Relaxed point defects in Ca3Nb4O12F2 (C2/c)

Each is one defect in a periodic cell, named by the atoms that it adds and removes. Nearby atoms may have rearranged, and its site needn't be the most stable one. Unless it was free, the lattice is the bulk crystal's, which may come from another functional.

Nb in place of one F atom (Ca24F15Nb33O96, charge +3, atomic moments summing to 0.9 μB), loosely relaxed in r2SCAN:
168
Lattice="0 -11.436 0 0.0079 -5.718 -10.4821 17.7481 2.859 0.0796" pbc="T T T"
O 1.458 -13.946 -10.372
F 8.899 -8.489 -10.384
O 1.455 -8.217 -10.367
O 6.061 -11.072 -10.322
O 6.099 -5.439 -10.284
O 16.436 -9.077 -9.969
O 11.462 -6.156 -10.03
O 16.419 -3.373 -9.945
O 3.661 -15.081 -9.804
O 3.874 -12.213 -9.784
O 11.573 -11.849 -9.84
O 3.641 -9.352 -9.792
O 3.883 -6.508 -9.806
Nb 15.306 -10.349 -9.397
Nb 12.688 -7.402 -9.437
Nb 15.304 -4.656 -9.35
Nb 12.705 -13.175 -9.34
Ca 0.024 -15.861 -9.184
Ca 7.436 -12.81 -9.145
Ca 10.193 -9.98 -9.069
Ca 17.752 -7.277 -9.089
Ca 7.447 -7.294 -9.04
Nb 2.46 -13.218 -8.874
Nb 2.477 -7.497 -8.875
Nb 5.01 -10.347 -8.841
Nb 5.031 -4.637 -8.839
Ca 10.391 -4.379 -8.807
O 13.864 -9.327 -8.528
O 13.877 -3.628 -8.477
O 6.199 -14.787 -8.351
O 14.084 -12.19 -8.433
O 14.088 -6.493 -8.44
O 1.324 -11.938 -8.316
O 6.193 -9.097 -8.281
O 1.346 -6.21 -8.321
F 8.908 -14.248 -8.095
O 11.684 -8.165 -7.977
F 8.789 -11.401 -7.869
O 16.296 -11.057 -7.886
F 8.86 -5.786 -7.941
O 16.31 -5.37 -7.862
O 11.707 -2.535 -7.865
O 1.443 -14.674 -7.751
O 1.441 -8.945 -7.751
O 6.027 -11.804 -7.71
F 8.903 -8.575 -7.682
O 6.069 -6.056 -7.683
O 11.494 -10.857 -7.289
O 16.399 -8.114 -7.334
O 16.445 -2.364 -7.332
O 3.629 -13.538 -7.181
O 3.855 -10.673 -7.16
O 3.649 -7.808 -7.178
O 11.642 -5.293 -7.202
O 3.88 -4.946 -7.16
Nb 12.758 -9.639 -6.857
Nb 15.318 -12.52 -6.767
Nb 15.295 -6.822 -6.741
Nb 12.808 -3.974 -6.727
Ca 10.135 -12.825 -6.638
Ca 0.037 -7.032 -6.558
Ca 7.505 -4.262 -6.588
Ca 0.013 -12.746 -6.546
Ca 7.487 -9.946 -6.483
Ca 10.214 -7.12 -6.45
Nb 2.445 -9.665 -6.259
Nb 2.46 -3.945 -6.254
Nb 5.015 -12.561 -6.235
Nb 5.023 -6.813 -6.218
O 14.086 -10.648 -5.853
O 13.927 -2.126 -5.863
O 13.852 -7.772 -5.814
O 14.184 -4.97 -5.819
O 1.315 -10.946 -5.688
O 6.232 -8.057 -5.712
O 1.337 -5.234 -5.692
O 6.196 -2.398 -5.727
O 11.693 -8.878 -5.383
F 8.757 -11.552 -5.277
F 8.816 -5.721 -5.29
F 8.932 -2.912 -5.319
O 16.293 -0.368 -5.254
O 16.319 -6.133 -5.24
O 11.793 -3.328 -5.234
O 1.444 -13.936 -5.124
O 6.052 -11.121 -5.1
O 1.458 -8.206 -5.125
O 6.069 -5.356 -5.084
O 11.544 -12.086 -4.918
F 8.9 -8.654 -4.949
O 16.41 -9.076 -4.71
O 16.47 -3.38 -4.699
O 3.642 -9.354 -4.571
O 11.483 -6.267 -4.6
O 3.64 -3.634 -4.555
O 3.873 -12.222 -4.536
O 3.887 -6.499 -4.529
Ca 10.344 -10.302 -4.354
Nb 15.269 -10.348 -4.159
Nb 12.752 -1.781 -4.192
Nb 12.669 -7.535 -4.139
Nb 15.332 -4.648 -4.136
Ca 7.479 -1.552 -3.965
Ca 0.017 -10.154 -3.906
Ca 7.496 -7.133 -3.926
Ca 0.024 -4.418 -3.936
Ca 10.187 -4.339 -3.945
Nb 5.006 -10.363 -3.655
Nb 2.468 -7.499 -3.624
Nb 5.03 -4.617 -3.614
Nb 2.458 -1.792 -3.624
O 13.837 -9.307 -3.257
O 14.123 -0.759 -3.25
O 6.195 -9.071 -3.167
O 14.046 -6.518 -3.181
O 13.939 -3.61 -3.223
O 1.331 -11.942 -3.062
O 1.339 -6.214 -3.065
O 6.202 -3.347 -3.075
O 11.458 -8.355 -2.671
O 11.735 -2.471 -2.702
F 8.971 -11.154 -2.569
F 8.834 -5.675 -2.64
O 16.306 -5.381 -2.623
F 8.902 -2.797 -2.605
O 16.262 0.408 -2.626
O 6.101 -11.794 -2.461
O 1.468 -8.958 -2.508
O 6.062 -6.062 -2.466
O 1.442 -3.237 -2.501
O 11.635 0.386 -2.322
O 16.388 -8.104 -2.075
O 11.583 -5.105 -2.144
O 16.43 -2.363 -2.091
O 3.919 -10.656 -1.921
O 3.657 -7.808 -1.926
O 3.88 -4.947 -1.912
O 3.65 -2.101 -1.938
F 8.83 -8.366 -1.678
Nb 10.376 -9.834 -1.46
Nb 12.881 -9.59 -1.486
Nb 15.275 -6.805 -1.53
Nb 12.787 -3.89 -1.546
Nb 15.297 -1.084 -1.542
Ca 7.169 -9.953 -1.332
Ca 0.026 -7.031 -1.309
Ca 10.358 -6.696 -1.254
Ca 7.502 -4.212 -1.289
Ca 10.274 -1.586 -1.277
Ca 0.008 -1.319 -1.296
Nb 2.481 -9.675 -1.008
Nb 5.023 -6.792 -0.996
Nb 2.457 -3.953 -1.003
Nb 5.042 -1.133 -0.995
O 13.826 -7.825 -0.584
O 14.104 -4.954 -0.6
O 13.862 -2.079 -0.622
O 1.34 -10.956 -0.463
O 14.012 0.675 -0.469
O 6.228 -8.047 -0.443
O 1.327 -5.237 -0.444
O 6.204 -2.398 -0.438
O 11.668 -3.165 -0.09
F 9.013 0.8 -0.064
O 11.499 -8.784 -0.034
O 16.269 -6.116 -0.008
F 8.832 -5.663 0.023
O 16.289 -0.372 -0.031

Nb in place of one F atom (Ca24F15Nb33O96, charge +5, atomic moments summing to 0.9 μB), loosely relaxed in r2SCAN:
168
Lattice="0 -11.436 0 0.0079 -5.718 -10.4821 17.7481 2.859 0.0796" pbc="T T T"
O 1.438 -13.975 -10.361
F 8.906 -8.482 -10.37
O 1.436 -8.238 -10.352
O 6.05 -11.068 -10.331
O 6.115 -5.443 -10.288
O 16.438 -9.092 -9.983
O 11.522 -12.003 -9.894
O 11.461 -6.231 -9.942
O 16.423 -3.397 -9.941
O 3.66 -15.078 -9.815
O 3.87 -12.213 -9.795
O 3.631 -9.347 -9.798
O 3.885 -6.503 -9.821
Nb 15.302 -10.339 -9.389
Nb 12.698 -7.46 -9.377
Nb 12.726 -13.221 -9.301
Nb 15.344 -4.686 -9.315
Ca 0.07 -15.871 -9.191
Ca 0.052 -10.147 -9.18
Ca 7.426 -12.824 -9.128
Ca 10.169 -10.002 -9.044
Ca 7.404 -7.329 -9.032
Nb 2.464 -13.224 -8.888
Nb 4.993 -10.358 -8.852
Nb 2.488 -7.5 -8.887
Nb 5.031 -4.641 -8.852
Ca 10.374 -4.441 -8.745
O 13.862 -9.342 -8.492
O 13.857 -3.654 -8.513
O 6.193 -14.784 -8.371
O 14.048 -12.203 -8.421
O 14.109 -6.497 -8.437
O 1.333 -11.935 -8.335
O 6.17 -9.107 -8.284
O 1.361 -6.206 -8.335
F 8.913 -14.273 -8.071
F 8.85 -5.847 -7.98
F 8.8 -11.433 -7.86
O 16.256 -11.047 -7.857
O 11.689 -8.204 -7.907
O 11.699 -2.568 -7.865
O 16.323 -5.349 -7.811
O 1.42 -14.655 -7.737
O 6.027 -11.799 -7.709
O 1.428 -8.93 -7.739
F 8.893 -8.621 -7.68
O 6.066 -6.048 -7.687
O 16.446 -2.374 -7.352
O 11.494 -10.896 -7.271
O 16.418 -8.115 -7.34
O 3.617 -13.549 -7.195
O 3.843 -10.687 -7.169
O 3.643 -7.815 -7.189
O 11.655 -5.317 -7.152
O 3.877 -4.948 -7.174
Nb 15.335 -12.534 -6.769
Nb 12.75 -9.675 -6.821
Nb 15.329 -6.825 -6.741
Nb 12.817 -3.99 -6.719
Ca 10.121 -12.859 -6.628
Ca 0.063 -12.752 -6.569
Ca 0.104 -7.027 -6.561
Ca 7.471 -4.264 -6.604
Ca 7.438 -9.97 -6.506
Ca 10.162 -7.148 -6.453
Nb 2.443 -9.672 -6.266
Nb 2.469 -3.944 -6.266
Nb 4.998 -12.566 -6.25
Nb 5.015 -6.816 -6.231
O 13.939 -2.135 -5.878
O 14.095 -10.669 -5.824
O 13.843 -7.756 -5.83
O 14.191 -4.972 -5.802
O 1.316 -10.958 -5.697
O 6.229 -8.06 -5.735
O 1.355 -5.245 -5.705
O 6.165 -2.418 -5.749
F 8.723 -11.592 -5.272
O 11.728 -8.93 -5.301
F 8.814 -5.711 -5.32
F 8.909 -2.913 -5.331
O 16.295 -6.171 -5.195
O 11.809 -3.326 -5.223
O 16.314 -0.409 -5.23
O 1.429 -13.954 -5.11
O 6.048 -11.142 -5.102
O 1.442 -8.235 -5.104
O 6.065 -5.365 -5.09
F 8.908 -8.642 -4.965
O 11.543 -12.085 -4.854
O 16.429 -9.098 -4.707
O 16.496 -3.389 -4.716
O 3.639 -9.356 -4.583
O 11.461 -6.267 -4.617
O 3.631 -3.635 -4.564
O 3.866 -12.224 -4.548
O 3.886 -6.505 -4.54
Ca 10.279 -10.334 -4.44
Nb 15.347 -10.418 -4.18
Nb 12.703 -7.483 -4.206
Nb 12.776 -1.792 -4.192
Nb 15.352 -4.635 -4.147
Ca 7.463 -7.117 -3.957
Ca 10.143 -4.299 -3.993
Ca 7.417 -1.584 -3.99
Ca 0.057 -10.163 -3.905
Ca 0.096 -4.441 -3.935
Nb 5.003 -10.366 -3.671
Nb 2.483 -7.513 -3.628
Nb 5.02 -4.622 -3.627
Nb 2.461 -1.793 -3.629
O 13.826 -9.32 -3.262
O 6.184 -9.062 -3.195
O 13.97 -3.594 -3.217
O 14.117 -0.742 -3.22
O 1.335 -11.938 -3.067
O 14.009 -6.527 -3.149
O 1.36 -6.218 -3.071
O 6.186 -3.348 -3.082
F 8.773 -5.562 -2.682
O 11.431 -8.274 -2.597
O 16.288 -5.377 -2.593
F 8.918 -2.705 -2.607
O 11.8 -2.386 -2.646
O 16.255 0.417 -2.585
O 6.123 -11.78 -2.462
F 9.03 -10.898 -2.524
O 1.455 -8.948 -2.491
O 6.054 -6.061 -2.478
O 1.431 -3.221 -2.486
O 11.58 -5.017 -2.213
O 11.558 0.496 -2.154
O 16.365 -8.103 -2.062
O 16.457 -2.377 -2.109
O 3.929 -10.66 -1.931
F 8.836 -8.265 -1.879
O 3.659 -7.819 -1.929
O 3.878 -4.951 -1.922
O 3.65 -2.102 -1.946
Nb 10.38 -9.599 -1.503
Nb 13.05 -9.558 -1.537
Nb 15.304 -6.767 -1.522
Nb 12.809 -3.868 -1.541
Nb 15.315 -1.126 -1.54
Ca 7.115 -9.91 -1.339
Ca 0.077 -7.032 -1.315
Ca 10.277 -6.495 -1.335
Ca 7.461 -4.165 -1.287
Ca 0.048 -1.321 -1.296
Ca 10.297 -1.591 -1.213
Nb 2.491 -9.682 -1.014
Nb 5.023 -6.785 -1.007
Nb 2.465 -3.953 -1.008
Nb 5.041 -1.124 -1.01
O 13.767 -7.886 -0.619
O 14.086 -4.978 -0.58
O 13.876 -2.085 -0.598
O 1.352 -10.969 -0.473
O 6.249 -8.022 -0.451
O 1.338 -5.246 -0.457
O 14.05 0.699 -0.534
O 6.193 -2.392 -0.44
O 11.689 -3.211 -0.055
F 9.038 1.159 -0.076
O 11.51 -9.052 -0.018
O 16.234 -6.16 0.046
F 8.801 -5.612 0.026
O 16.254 -0.405 0.004

Nb in place of one O atom (Ca24F16Nb33O95, charge +1), loosely relaxed in r2SCAN:
168
Lattice="0 -11.436 0 0.0079 -5.718 -10.4821 17.7481 2.859 0.0796" pbc="T T T"
F 9.058 -14.32 -10.411
O 1.356 -13.887 -10.376
O 6.043 -10.93 -10.368
F 8.985 -8.626 -10.391
O 1.481 -8.162 -10.383
F 8.803 -5.739 -10.417
O 11.525 -11.975 -9.93
O 16.418 -9.072 -9.946
O 11.52 -6.246 -9.919
O 16.41 -3.354 -9.94
O 3.607 -15.026 -9.831
O 3.844 -12.172 -9.756
O 3.673 -9.31 -9.799
O 3.951 -6.47 -9.766
Nb 12.715 -13.221 -9.382
Nb 15.284 -10.359 -9.385
Nb 12.713 -7.494 -9.382
Nb 15.278 -4.64 -9.382
Ca 7.629 -12.97 -9.146
Ca 17.703 -12.998 -9.051
Ca 10.231 -10.126 -9.112
Ca 7.668 -7.316 -9.05
Ca 17.721 -7.265 -9.088
Ca 10.245 -4.386 -9.066
Nb 2.43 -13.206 -8.866
Nb 2.489 -7.47 -8.873
Nb 5.068 -4.724 -8.913
Nb 5.054 -10.303 -8.829
O 6.364 -14.942 -8.499
O 14.105 -12.213 -8.452
O 13.878 -9.368 -8.46
O 14.116 -6.494 -8.461
O 13.88 -3.65 -8.45
O 1.315 -11.92 -8.298
O 6.268 -9.095 -8.254
O 1.338 -6.216 -8.293
O 16.304 -11.079 -7.891
O 11.73 -8.187 -7.859
O 16.311 -5.359 -7.897
O 11.72 -2.484 -7.861
O 1.455 -14.666 -7.766
O 6.027 -11.875 -7.83
F 8.83 -11.476 -7.833
O 1.471 -8.957 -7.795
F 9.015 -8.619 -7.756
O 6.068 -6.176 -7.808
F 8.864 -5.774 -7.817
F 8.977 -2.864 -7.787
O 11.524 -10.927 -7.296
O 16.415 -8.087 -7.318
O 11.537 -5.218 -7.28
O 16.401 -2.376 -7.306
O 3.65 -13.551 -7.214
O 3.666 -7.835 -7.189
O 3.843 -4.984 -7.17
O 3.896 -10.668 -7.142
Nb 15.265 -12.523 -6.755
Nb 12.71 -9.671 -6.768
Nb 15.274 -6.806 -6.763
Nb 12.711 -3.951 -6.751
Ca 7.583 -4.241 -6.572
Ca 10.208 -12.812 -6.482
Ca 7.627 -9.942 -6.518
Ca 17.725 -9.9 -6.46
Ca 10.23 -7.091 -6.452
Ca 17.726 -4.163 -6.465
Nb 5.052 -12.571 -6.32
Nb 2.452 -9.656 -6.282
Nb 5.069 -6.833 -6.267
Nb 2.48 -3.975 -6.264
O 14.1 -10.675 -5.838
O 13.879 -7.797 -5.83
O 14.109 -4.953 -5.835
O 6.249 -2.369 -5.768
O 13.874 -2.087 -5.827
O 1.317 -10.933 -5.711
O 1.306 -5.217 -5.693
O 6.217 -8.086 -5.621
O 11.711 -8.958 -5.251
O 16.303 -6.077 -5.275
O 16.297 -0.365 -5.272
F 8.825 -11.447 -5.213
O 6.085 -11.063 -5.216
F 8.93 -8.613 -5.155
O 1.477 -8.184 -5.176
F 8.806 -5.733 -5.211
O 6.031 -5.313 -5.204
O 11.707 -3.251 -5.237
F 8.932 -2.911 -5.18
O 1.458 -13.912 -5.137
O 11.52 -11.96 -4.688
O 16.405 -9.076 -4.713
O 11.514 -6.241 -4.66
O 16.42 -3.353 -4.691
O 3.915 -12.229 -4.572
O 3.631 -9.368 -4.552
O 3.874 -6.505 -4.587
O 3.641 -3.637 -4.569
Nb 15.265 -10.353 -4.142
Nb 12.707 -7.493 -4.133
Nb 15.273 -4.631 -4.142
Nb 12.702 -1.775 -4.137
Ca 10.235 -10.116 -3.909
Ca 17.7 -7.299 -3.886
Ca 7.57 -7.218 -3.889
Ca 10.186 -4.38 -3.876
Ca 7.576 -1.56 -3.917
Ca 17.735 -1.539 -3.859
Nb 4.996 -10.493 -3.778
Nb 2.473 -7.479 -3.662
Nb 5.066 -4.634 -3.667
Nb 2.456 -1.787 -3.632
O 13.863 -9.361 -3.221
O 14.102 -6.488 -3.218
O 13.866 -3.636 -3.221
O 14.098 -0.762 -3.219
O 1.335 -11.924 -3.08
O 1.351 -6.195 -3.081
O 6.248 -3.397 -3.079
O 6.109 -9.289 -2.832
O 16.293 0.378 -2.653
O 1.321 -8.913 -2.574
F 8.977 -8.544 -2.594
O 11.718 -8.186 -2.606
O 5.983 -6.14 -2.609
F 8.787 -5.719 -2.59
O 16.271 -5.334 -2.635
O 11.715 -2.462 -2.613
O 5.988 -0.474 -2.593
F 8.847 -0.061 -2.616
O 1.439 -3.223 -2.518
F 8.952 -2.846 -2.546
O 16.413 -8.081 -2.09
O 11.507 -5.188 -2.065
O 16.411 -2.345 -2.097
O 11.492 0.521 -2.054
O 3.782 -10.683 -1.995
O 3.607 -7.85 -1.934
O 3.87 -4.93 -1.933
O 3.624 -2.096 -1.933
Nb 12.697 -9.675 -1.518
Nb 15.27 -6.806 -1.521
Nb 12.708 -3.949 -1.525
Nb 15.266 -1.074 -1.523
Ca 7.868 -9.955 -1.303
Ca 10.208 -7.028 -1.264
Ca 7.586 -4.169 -1.262
Ca 17.703 -4.107 -1.264
Ca 10.215 -1.387 -1.229
Ca 17.72 1.551 -1.229
Nb 2.232 -9.591 -1.042
Nb 4.991 -9.275 -0.956
Nb 4.973 -6.588 -0.987
Nb 2.464 -3.901 -1.006
Nb 5.039 -1.067 -1.022
O 6.429 -7.89 -0.551
O 13.869 -7.801 -0.597
O 14.098 -4.951 -0.594
O 13.876 -2.08 -0.598
O 14.104 0.761 -0.601
O 1.269 -10.975 -0.412
O 1.326 -5.186 -0.447
O 6.337 -2.158 -0.392
O 11.739 -9 0.022
O 16.282 -6.102 -0.02
F 8.82 -5.695 0.023
O 11.717 -3.251 -0.001
O 16.305 -0.363 -0.038

Nb in place of one O atom (Ca24F16Nb33O95, charge +3), loosely relaxed in r2SCAN:
168
Lattice="0 -11.436 0 0.0079 -5.718 -10.4821 17.7481 2.859 0.0796" pbc="T T T"
F 8.933 -14.304 -10.422
F 8.955 -8.607 -10.413
O 1.435 -8.242 -10.372
O 2.115 -14.328 -10.241
O 16.412 -9.04 -9.956
O 16.353 -3.358 -9.963
O 3.844 -12.212 -9.868
O 11.533 -11.939 -9.918
O 11.517 -6.223 -9.917
O 3.643 -9.337 -9.834
O 3.819 -6.437 -9.779
Nb 12.712 -13.196 -9.383
Nb 15.266 -10.315 -9.396
Nb 12.693 -7.48 -9.382
Nb 15.225 -4.654 -9.38
Ca 7.591 -12.947 -9.168
Ca 7.634 -7.256 -9.151
Nb 2.504 -4.68 -9.164
Ca 17.355 -12.995 -9.057
Ca 10.213 -10.097 -9.113
Ca 17.683 -7.256 -9.112
Ca 10.202 -4.356 -9.11
Nb 5.083 -10.358 -8.922
Nb 2.494 -7.671 -8.882
Nb 5.291 -4.722 -8.871
Nb 2.565 -13.067 -8.745
O 14.125 -12.201 -8.457
O 14.11 -6.472 -8.469
O 13.852 -3.641 -8.461
O 1.192 -11.98 -8.357
O 13.885 -9.343 -8.447
O 6.239 -14.74 -8.295
O 6.261 -9.13 -8.337
O 1.4 -6.255 -8.258
O 1.526 -14.761 -7.853
O 16.319 -11.096 -7.937
O 16.314 -5.348 -7.923
O 11.718 -2.446 -7.856
F 8.945 -14.262 -7.801
O 6.003 -11.868 -7.836
F 8.798 -11.446 -7.846
F 8.968 -8.546 -7.8
O 11.723 -8.168 -7.847
O 6.033 -6.176 -7.756
F 8.788 -5.717 -7.84
O 1.46 -9.018 -7.741
O 11.518 -10.901 -7.297
O 3.81 -10.717 -7.268
O 16.404 -8.068 -7.314
O 11.491 -5.18 -7.299
O 3.758 -4.886 -7.348
O 3.695 -7.879 -7.197
O 16.338 -2.38 -7.248
O 3.596 -13.493 -7.096
Nb 12.697 -9.646 -6.757
Nb 15.259 -6.781 -6.77
Nb 12.674 -3.93 -6.756
Nb 15.218 -12.487 -6.72
Ca 10.201 -12.769 -6.5
Ca 7.643 -9.908 -6.537
Ca 17.639 -9.859 -6.453
Ca 10.2 -7.041 -6.494
Ca 7.626 -4.184 -6.498
Ca 17.698 -4.163 -6.449
Nb 5.119 -12.507 -6.251
Nb 2.486 -9.711 -6.227
Nb 5.041 -6.875 -6.204
Nb 2.507 -3.884 -6.117
O 14.094 -4.929 -5.854
O 14.115 -10.65 -5.836
O 13.88 -7.778 -5.829
O 13.851 -2.058 -5.807
O 6.235 -8.089 -5.651
O 1.307 -5.135 -5.686
O 6.268 -2.326 -5.682
O 1.349 -10.975 -5.635
O 16.306 -6.022 -5.313
O 16.326 -0.302 -5.299
F 8.806 -11.419 -5.219
O 6.046 -11.009 -5.243
O 11.722 -8.96 -5.229
F 8.958 -8.59 -5.184
O 1.47 -8.199 -5.151
F 8.795 -5.699 -5.206
O 5.973 -5.288 -5.23
O 11.707 -3.237 -5.224
F 8.975 -2.886 -5.176
O 1.487 -13.807 -5.115
O 11.493 -11.945 -4.679
O 16.424 -9.033 -4.661
O 11.505 -6.226 -4.685
O 16.41 -3.313 -4.686
O 3.834 -6.48 -4.606
O 3.907 -12.216 -4.548
O 3.662 -9.368 -4.548
O 3.647 -3.588 -4.502
Nb 15.244 -4.588 -4.166
Nb 15.265 -10.32 -4.131
Nb 12.693 -7.472 -4.142
Nb 12.674 -1.753 -4.117
Ca 10.205 -10.091 -3.876
Ca 7.646 -7.245 -3.886
Ca 17.667 -7.188 -3.889
Ca 10.207 -4.379 -3.858
Ca 7.664 -1.55 -3.895
Ca 17.674 -1.49 -3.826
Nb 5.13 -10.325 -3.683
Nb 2.421 -7.444 -3.64
Nb 5.084 -4.652 -3.63
Nb 2.493 -1.657 -3.591
O 13.882 -9.333 -3.2
O 14.107 -6.473 -3.228
O 13.857 -3.617 -3.207
O 14.1 -0.742 -3.226
O 6.332 -9.125 -3.099
O 1.333 -6.119 -3.103
O 6.276 -3.426 -3.081
O 1.607 -11.621 -2.822
O 16.271 -5.323 -2.691
O 16.308 0.374 -2.668
F 8.986 -8.556 -2.551
O 11.722 -8.168 -2.614
O 5.998 -6.183 -2.597
F 8.807 -5.741 -2.584
O 11.703 -2.457 -2.597
O 6.057 -0.475 -2.628
F 8.821 -0.024 -2.596
O 1.256 -8.776 -2.473
O 1.443 -3.12 -2.523
F 8.961 -2.859 -2.537
O 16.458 -8.04 -2.07
O 11.516 -5.194 -2.055
O 16.402 -2.351 -2.082
O 11.509 0.532 -2.063
O 4.053 -10.667 -1.952
O 3.635 -7.902 -2.031
O 3.855 -4.959 -1.967
O 3.662 -2.072 -1.954
Nb 15.264 -6.78 -1.552
Nb 12.69 -9.654 -1.522
Nb 12.696 -3.941 -1.514
Nb 15.243 -1.077 -1.528
Nb 2.372 -9.969 -1.432
Ca 7.649 -9.921 -1.293
Ca 7.612 -4.223 -1.264
Ca 17.681 -4.141 -1.278
Ca 10.219 -7.059 -1.236
Ca 10.204 -1.344 -1.236
Ca 17.672 1.532 -1.194
Nb 4.999 -6.869 -1.079
Nb 2.453 -3.956 -1.066
Nb 5.126 -1.098 -1.072
O 13.896 -7.773 -0.588
O 14.103 -4.945 -0.589
O 13.872 -2.078 -0.585
O 14.081 0.755 -0.603
O 6.126 -8.13 -0.452
O 1.334 -5.238 -0.481
O 6.241 -2.37 -0.463
O 1.292 -11.029 -0.251
O 16.35 -5.996 -0.106
O 16.296 -0.342 -0.064
O 11.709 -8.944 -0.002
F 8.813 -5.708 0.029
O 5.999 -5.354 0.027
O 11.711 -3.239 0.011
F 8.829 0.014 0.03
O 6.118 0.343 0.007

Nb in place of one O atom (Ca24F16Nb33O95, charge +5), loosely relaxed in r2SCAN:
168
Lattice="0 -11.436 0 0.0079 -5.718 -10.4821 17.7481 2.859 0.0796" pbc="T T T"
F 8.915 -14.314 -10.407
F 8.802 -11.444 -10.428
F 8.97 -8.618 -10.394
O 1.441 -8.221 -10.412
F 8.786 -5.716 -10.432
O 2.67 -14.484 -10.189
O 16.376 -9.017 -9.972
O 16.4 -3.351 -9.962
O 3.809 -12.128 -9.884
O 11.533 -11.931 -9.918
O 3.662 -9.314 -9.852
O 11.504 -6.213 -9.912
O 3.775 -6.424 -9.721
Nb 12.71 -13.189 -9.383
Nb 15.246 -10.306 -9.396
Nb 12.685 -7.468 -9.379
Nb 15.236 -4.633 -9.39
Ca 7.615 -12.971 -9.136
Ca 17.334 -12.963 -9.079
Ca 10.228 -10.111 -9.107
Ca 7.694 -7.288 -9.119
Ca 17.622 -7.271 -9.136
Ca 10.205 -4.36 -9.107
Nb 2.564 -4.779 -9.047
Nb 5.099 -10.384 -8.926
Nb 2.498 -7.837 -8.882
Nb 5.332 -4.767 -8.779
Nb 2.678 -13.042 -8.678
O 14.133 -12.185 -8.468
O 14.114 -6.455 -8.483
O 13.867 -3.626 -8.463
O 1.18 -12.114 -8.438
O 13.883 -9.332 -8.443
O 6.284 -9.176 -8.331
O 1.476 -6.309 -8.283
O 6.249 -14.764 -8.219
O 16.332 -11.095 -7.965
O 16.328 -5.359 -7.954
O 1.622 -14.84 -7.908
O 11.723 -2.438 -7.856
O 5.97 -11.905 -7.848
F 8.788 -11.459 -7.828
O 1.474 -9.099 -7.784
F 8.997 -8.559 -7.778
O 11.725 -8.162 -7.846
F 8.791 -5.72 -7.819
F 8.96 -2.833 -7.779
O 6.066 -6.254 -7.75
O 11.51 -10.898 -7.292
O 3.727 -10.808 -7.34
O 16.401 -8.064 -7.323
O 11.494 -5.176 -7.303
O 3.77 -4.938 -7.27
O 16.35 -2.363 -7.269
O 3.732 -7.961 -7.191
O 3.629 -13.537 -7.043
Nb 12.686 -9.64 -6.755
Nb 15.241 -6.779 -6.786
Nb 12.672 -3.923 -6.764
Nb 15.206 -12.486 -6.732
Ca 10.213 -12.766 -6.483
Ca 7.698 -9.909 -6.519
Ca 17.584 -9.864 -6.456
Ca 10.226 -7.037 -6.477
Ca 7.692 -4.182 -6.45
Ca 17.634 -4.147 -6.467
Nb 5.159 -12.521 -6.212
Nb 2.506 -9.754 -6.205
Nb 5.059 -6.914 -6.201
Nb 2.527 -3.867 -6.026
O 14.09 -4.932 -5.867
O 14.101 -10.661 -5.847
O 13.879 -7.775 -5.829
O 13.859 -2.059 -5.806
O 1.313 -5.126 -5.678
O 1.325 -10.98 -5.648
O 6.233 -8.119 -5.609
O 6.302 -2.324 -5.627
O 16.306 -5.996 -5.352
O 16.325 -11.719 -5.33
O 6.04 -10.977 -5.266
O 1.495 -8.16 -5.258
O 1.509 -13.789 -5.15
F 8.796 -11.425 -5.19
O 11.714 -8.948 -5.23
F 8.968 -8.587 -5.165
F 8.815 -5.706 -5.179
O 5.988 -5.305 -5.232
O 11.708 -3.229 -5.23
F 8.993 -2.872 -5.137
O 11.491 -11.939 -4.67
O 16.378 -9.036 -4.689
O 11.517 -6.212 -4.678
O 16.388 -3.3 -4.701
O 3.909 -12.202 -4.554
O 3.831 -6.453 -4.629
O 3.622 -9.378 -4.523
O 3.674 -3.59 -4.464
Nb 15.22 -4.579 -4.181
Nb 15.226 -10.325 -4.138
Nb 12.691 -7.47 -4.139
Nb 12.666 -1.755 -4.119
Ca 10.218 -10.087 -3.859
Ca 7.681 -7.248 -3.873
Ca 17.557 -7.236 -3.934
Nb 2.392 -7.386 -3.751
Ca 10.229 -4.376 -3.838
Ca 7.701 -1.551 -3.839
Ca 17.608 -1.475 -3.842
Nb 5.137 -10.337 -3.691
Nb 5.126 -4.666 -3.628
Nb 2.48 -1.629 -3.576
O 13.868 -9.325 -3.2
O 14.108 -6.468 -3.23
O 13.849 -3.615 -3.206
O 14.09 -0.722 -3.235
O 6.286 -9.122 -3.057
O 1.277 -6.132 -3.134
O 6.304 -3.45 -3.044
O 1.557 -11.628 -2.858
O 16.27 -5.331 -2.728
O 16.307 0.382 -2.694
O 6.011 -11.894 -2.618
O 1.199 -8.824 -2.621
O 11.71 -8.167 -2.615
O 5.964 -6.242 -2.613
F 8.792 -5.733 -2.563
O 1.455 -3.137 -2.575
O 11.697 -2.458 -2.598
F 8.809 -0.01 -2.568
F 8.97 -8.561 -2.532
F 8.975 -2.858 -2.504
O 16.443 -8.037 -2.064
O 16.357 -2.324 -2.108
O 3.955 -10.643 -1.97
O 3.497 -7.911 -2.032
O 11.514 -5.193 -2.04
O 3.846 -4.977 -1.986
O 11.507 0.534 -2.049
O 3.641 -2.046 -1.937
Nb 15.252 -6.765 -1.554
Nb 2.384 -9.731 -1.526
Nb 12.679 -9.641 -1.517
Nb 12.69 -3.934 -1.508
Nb 15.21 -1.046 -1.53
Ca 7.652 -9.918 -1.274
Ca 17.561 -4.069 -1.319
Ca 10.22 -7.059 -1.224
Ca 7.652 -4.216 -1.233
Ca 10.216 -1.334 -1.224
Ca 17.645 1.555 -1.225
Nb 4.967 -6.856 -1.086
Nb 2.441 -3.96 -1.109
Nb 5.095 -1.078 -1.046
O 13.901 -7.767 -0.583
O 14.107 -4.944 -0.592
O 13.858 -2.06 -0.588
O 14.088 0.774 -0.607
O 1.312 -5.22 -0.51
O 6.051 -8.114 -0.415
O 6.235 -2.316 -0.436
O 1.432 -10.828 -0.261
O 16.38 -5.958 -0.141
O 16.303 -0.316 -0.091
O 11.701 -8.929 0.001
O 5.971 -5.351 -0.011
O 11.709 -3.23 0.016
O 6.004 0.437 -0.007
